Relaxed surfaces of Pb3Pd3Bi4 (P4/m)

Miller indices refer to the conventional cell with roughly a = 6.8 Å, c = 22.5 Å. A slab's termination, or an adsorbate's site, needn't be the most stable one. Unless it was free, the lattice is the bulk crystal's, which may come from another functional.

A (103) slab (48 Bi, 36 Pb and 36 Pd atoms), relaxed in r2SCAN with the first 53 atoms held:
120
Lattice="6.8058 0 0 0 30.5071 0 0 0 29.9146" pbc="T T F"
Pd 0 3.587 11.649
Bi 1.7 6.019 11.552
Bi 5.103 6.021 11.55
Pb 4.538 27.387 11.747
Bi 1.692 1.196 11.791
Bi 5.108 1.192 11.795
Pd 0 29.284 11.897
Pb 1.229 22.897 12.287
Pb 1.158 26.645 12.571
Pb 4.538 18.412 12.822
Pd 0 20.301 12.965
Pb 4.564 22.22 13.039
Pd 3.403 15.736 13.433
Bi 1.692 13.364 13.591
Bi 5.108 13.36 13.595
Pb 1.158 17.67 13.646
Pd 3.403 10.978 13.727
Bi 1.7 8.543 13.826
Bi 5.103 8.545 13.824
Pd 3.403 6.144 13.952
Bi 1.703 3.742 14.081
Bi 5.106 3.744 14.078
Pd 3.403 1.31 14.178
Pb 5.648 25.125 14.258
Bi 1.698 29.435 14.309
Bi 5.114 29.431 14.314
Pd 3.403 27.058 14.471
Pb 2.241 20.575 14.866
Pd 0 22.493 14.939
Pb 2.267 24.382 15.082
Pb 5.648 16.15 15.334
Pb 5.577 19.897 15.618
Pd 0 13.51 16.008
Bi 1.698 11.095 16.109
Bi 5.114 11.091 16.114
Pb 2.267 15.407 16.158
Pd 0 8.7 16.255
Bi 1.703 6.266 16.354
Bi 5.106 6.268 16.352
Pd 0 3.866 16.481
Bi 1.7 1.464 16.609
Bi 5.103 1.466 16.607
Pd 0 29.539 16.706
Pb 4.538 22.832 16.804
Bi 1.692 27.148 16.847
Bi 5.108 27.144 16.852
Pd 0 24.729 16.953
Pb 1.229 18.342 17.344
Pb 1.158 22.09 17.628
Pb 4.538 13.857 17.879
Pd 0 15.746 18.022
Pb 4.564 17.665 18.096
Pd 3.403 11.181 18.49
Pb 1.244 26.846 7.393
Pb 4.721 22.64 7.859
Pb 4.768 26.417 7.935
Pd 0.019 24.456 8.347
Pb 1.478 22.054 8.432
Bi 5.105 17.735 8.471
Bi 1.867 17.791 8.508
Bi 5.044 13.04 8.73
Bi 1.818 13.052 8.73
Pd 3.584 20.131 8.675
Pd 3.457 15.417 8.934
Bi 1.782 8.312 8.979
Bi 5.037 8.312 8.978
Pd 3.418 10.689 9.146
Bi 1.726 3.61 9.246
Bi 5.116 3.62 9.225
Pb 5.601 29.574 9.238
Pd 3.406 5.96 9.362
Pd 3.431 1.371 9.635
Pb 2.389 24.994 9.812
Pb 2.206 28.99 9.864
Pd 6.788 27.006 9.976
Pb 5.872 20.625 10.236
Pb 5.493 24.409 10.73
Pd 0.009 17.998 10.847
Pd 0.029 13.225 11.089
Bi 1.68 15.621 11.054
Bi 5.206 15.619 11.082
Pb 2.254 19.874 11.107
Pd 0 8.403 11.327
Bi 1.666 10.803 11.304
Bi 5.168 10.817 11.303
Bi 1.804 8.749 18.565
Bi 5.094 8.749 18.64
Pb 0.999 13.121 18.759
Bi 1.752 3.962 18.872
Bi 5.075 3.965 18.883
Pd 3.414 6.349 18.853
Pd 3.406 1.591 19.126
Bi 1.751 29.713 19.128
Bi 5.058 29.711 19.122
Pb 5.504 20.799 19.294
Pd 3.401 27.292 19.343
Bi 1.716 24.922 19.37
Bi 5.036 24.906 19.394
Pd 6.748 18.225 19.822
Pd 3.329 22.62 19.795
Pb 2.163 16.19 20.037
Pb 2.311 19.949 20.16
Pb 5.388 11.391 20.522
Pd 0.091 8.612 20.716
Pb 5.797 15.625 20.761
Pd 0.021 4.011 21.047
Pb 1.834 10.858 20.983
Bi 1.71 6.369 21.233
Bi 5.199 6.39 21.208
Pd 0 29.838 21.277
Bi 1.644 1.682 21.48
Bi 5.193 1.69 21.467
Pd 6.789 25.186 21.531
Pd 0.063 20.632 21.678
Bi 1.624 27.508 21.708
Bi 5.157 27.525 21.709
Pb 4.724 18.622 21.877
Bi 1.609 22.909 22.093
Bi 5.178 22.853 22.077
Pb 0.989 18.05 22.552
